Relaxed structures from a DFT study of N on O's site in amorphous Ga2O3

They can include metastable forms and reference structures, such as a clean host or a free molecule. Learned potentials proposed many of the starting structures, and made any amorphous part.

A periodic cell (Ga72NO107, charge -1), relaxed in HSE06:
180
Lattice="12.8044 0 0 0 12.8044 0 0 0 12.8044" pbc="T T T"
O 8.544 9.385 0.04
O 0.149 11.754 0.084
O 6.191 1.273 0.19
Ga 7.957 1.849 0.156
O 10.31 12.134 0.195
Ga 2.904 7.627 0.304
O 11.532 2.132 0.422
O 5.335 11.094 0.495
Ga 1.859 12.639 0.484
O 11.783 8.79 0.714
Ga 11.737 0.312 0.787
O 3.707 2.527 0.835
O 4.395 6.398 0.805
Ga 8.773 11.152 0.776
Ga 9.934 8.615 1.046
Ga 7.245 5 1.134
O 3.988 8.911 1.149
Ga 12.592 7.197 1.193
O 2.442 10.984 1.287
O 1.572 7.324 1.51
Ga 5.357 2.243 1.579
O 0.977 3.402 1.743
O 6.845 6.628 1.879
O 8.438 1.686 1.955
O 5.912 4.002 2.037
Ga 5.116 7.628 2.015
O 2.004 0.732 2.113
O 9.743 10.194 2.145
O 7.482 11.707 2.088
Ga 5.935 10.734 2.188
O 8.879 4.654 2.268
O 11.776 5.853 2.332
Ga 2.461 2.499 2.495
O 12.143 0.267 2.602
O 6.358 8.998 2.618
O 9.479 7.614 2.679
Ga 0.359 4.697 2.829
Ga 2.973 10.601 2.946
O 5.719 1.152 3.015
Ga 10.069 5.901 3.026
Ga 7.682 7.772 3.001
Ga 8.998 3.026 3.101
Ga 7.575 0.451 3.176
Ga 4.723 4.863 3.241
O 4.619 11.364 3.344
O 3.451 3.656 3.421
Ga 1.659 7.701 3.376
O 12.777 8.377 3.391
O 1.575 5.872 3.595
O 4.645 6.717 3.645
Ga 0.96 0.306 3.689
O 3.013 8.905 3.743
Ga 9.576 10.765 3.842
O 9.385 12.612 3.759
Ga 10.963 0.711 3.953
O 10.467 2.488 4.111
O 1.799 11.47 4.117
O 1.886 1.731 4.428
O 0.173 3.842 4.403
Ga 5.007 -0.001 4.524
O 7.796 2.432 4.457
O 10.028 5.234 4.717
O 5.766 4.465 4.827
O 7.436 7.252 4.758
Ga 12.218 9.225 4.846
O 6.829 12.508 4.755
O 8.245 10.154 5.032
O 10.998 10.614 4.994
O 12.342 0.302 5.115
Ga 3.929 8.074 5.216
Ga 6.101 2.741 5.367
Ga 1.248 5.623 5.38
Ga 11.518 3.832 5.498
O 4.798 1.512 5.615
Ga 6.258 6.026 5.601
O 5.535 9.287 5.55
O 2.1 7.285 5.7
Ga 7.279 8.78 5.821
Ga 2.122 10.912 5.849
O 10.911 8.314 5.932
Ga 1.597 2.699 5.96
O 0.75 9.589 6.037
Ga 8.771 2.145 6.051
O 12.347 5.603 6.079
Ga 7.791 11.736 6.123
O 3.958 11.937 6.105
Ga 9.157 5.179 6.329
O 2.22 4.467 6.383
O 4.883 6.906 6.415
O 8.981 0.408 6.459
O 3.21 9.486 6.545
O 9.915 3.478 6.562
O 12.654 2.823 6.724
Ga 12.367 12.493 6.824
O 7.185 2.706 6.927
O 7.499 5.606 6.901
Ga 10.49 9.891 6.877
Ga 11.548 6.954 6.955
Ga 4.889 10.34 6.96
O 1.336 12.033 7.112
Ga 3.973 0.691 7.272
Ga 1.658 8.385 7.293
O 6.365 11.437 7.333
O 2.607 1.946 7.387
O 9.004 10.931 7.442
O 7.777 8.275 7.518
O 10.126 6.035 7.65
O 11.753 10.982 7.662
O 11.233 0.737 7.878
O 0.007 7.674 8.036
Ga 2.621 5.213 8.05
Ga 4.692 7.446 8.193
Ga 9.59 12.656 8.228
O 2.898 7.022 8.303
Ga 12.037 2.344 8.396
O 5.37 0.985 8.463
O 3.99 4.045 8.485
Ga 6.842 2.045 8.613
Ga 7.649 6.642 8.629
O 5.052 9.198 8.551
O 10.406 9.154 8.698
Ga 1.733 11.322 8.831
Ga 8.557 9.352 8.932
O 1.811 9.461 8.949
O 3.191 12.408 8.886
O 7.997 0.59 9.004
Ga 2.391 2.688 9.122
O 5.811 6.283 9.127
Ga 6.619 12.083 9.102
O 0.738 1.771 9.335
O 10.798 3.308 9.303
O 1.519 4.409 9.296
Ga 10.234 5.025 9.253
O 8.418 5.155 9.457
Ga 11.49 10.668 9.51
Ga 5.282 4.501 9.626
O 7.295 10.38 9.75
Ga 12.284 7.786 9.826
O 6.682 3.331 9.919
O 0.332 11.748 9.949
O 9.996 11.723 9.868
O 8.337 7.793 9.983
O 11.154 6.355 10.157
Ga 5.58 9.757 10.384
Ga 3.911 0.184 10.485
O 1.023 7.023 10.471
Ga 2.393 8.49 10.511
O 3.462 2.08 10.563
N 5.497 11.995 10.586
Ga 0.276 0.629 10.713
O 11.316 1.003 10.831
O 12.047 9.406 10.769
Ga 0.864 5.204 10.985
O 3.815 9.767 10.96
Ga 7.898 4.432 11.118
Ga 9.7 0.017 11.341
Ga 10.797 2.755 11.399
O 12.4 3.792 11.375
O 4.735 4.688 11.366
O 3.427 7.157 11.371
O 9.791 4.415 11.545
O 6.081 8.278 11.537
O 9.091 1.78 11.559
Ga 7.916 7.829 11.794
Ga 10.741 5.94 11.949
Ga 5.174 6.553 11.877
Ga 3.54 3.381 11.996
O 7.09 5.977 12.042
O 3.07 12.225 11.965
O 1.94 4.215 12.149
O 1.114 1.289 12.238
O 1.7 9.128 12.2
O 8.023 12.23 12.22
Ga 6.2 12.34 12.253
Ga 0.058 9.933 12.424
O 12.435 6.072 12.571
O 9.551 7.092 12.718
Ga 3.622 10.454 12.688
Ga 0.467 2.98 12.802
O 7.523 3.621 12.751
